Relaxed crystal structures

Zr2TaAlB8 (P6/mmm), relaxed in r2SCAN:
{"group": "P6/mmm", "cell": {"a": 3.095, "c": 13.797}, "sites": [["Zr", "2e", 0, 0, 0.2475], ["Ta", "1a", 0, 0, 0], ["Al", "1b", 0, 0, 0.5], ["B", "4h", "1/3", "2/3", 0.1198], ["B", "4h", "1/3", "2/3", 0.3838]]}

TaN (P6/mmm), relaxed in r2SCAN:
{"group": "P6/mmm", "cell": {"a": 5.239, "c": 2.905}, "sites": [["Ta", "1a", 0, 0, 0], ["Ta", "2d", "1/3", "2/3", 0.5], ["N", "3f", 0.5, 0, 0]]}

TaV3B8 (P6/mmm), relaxed in r2SCAN:
{"group": "P6/mmm", "cell": {"a": 3.015, "c": 12.348}, "sites": [["V", "2e", 0, 0, 0.2571], ["Ta", "1a", 0, 0, 0], ["V", "1b", 0, 0, 0.5], ["B", "4h", "1/3", "2/3", 0.1358], ["B", "4h", "1/3", "2/3", 0.3789]]}

TaV3B6C2 (P6/mmm), relaxed in r2SCAN:
{"group": "P6/mmm", "cell": {"a": 5.841, "c": 3.309}, "sites": [["Ta", "1a", 0, 0, 0], ["V", "3f", 0.5, 0, 0], ["C", "2d", "1/3", "2/3", 0.5], ["B", "6m", 0.1734, 0.3468, 0.5]]}

Ta2BeB6 (P6/mmm), relaxed in r2SCAN:
{"group": "P6/mmm", "cell": {"a": 3.004, "c": 9.904}, "sites": [["Be", "1a", 0, 0, 0], ["Ta", "2e", 0, 0, 0.3299], ["B", "4h", "1/3", "2/3", 0.1506], ["B", "2d", "1/3", "2/3", 0.5]]}

TaV2ReB8 (P6/mmm), relaxed in r2SCAN:
{"group": "P6/mmm", "cell": {"a": 3.019, "c": 12.66}, "sites": [["V", "2e", 0, 0, 0.2518], ["Ta", "1a", 0, 0, 0], ["Re", "1b", 0, 0, 0.5], ["B", "4h", "1/3", "2/3", 0.1322], ["B", "4h", "1/3", "2/3", 0.3691]]}
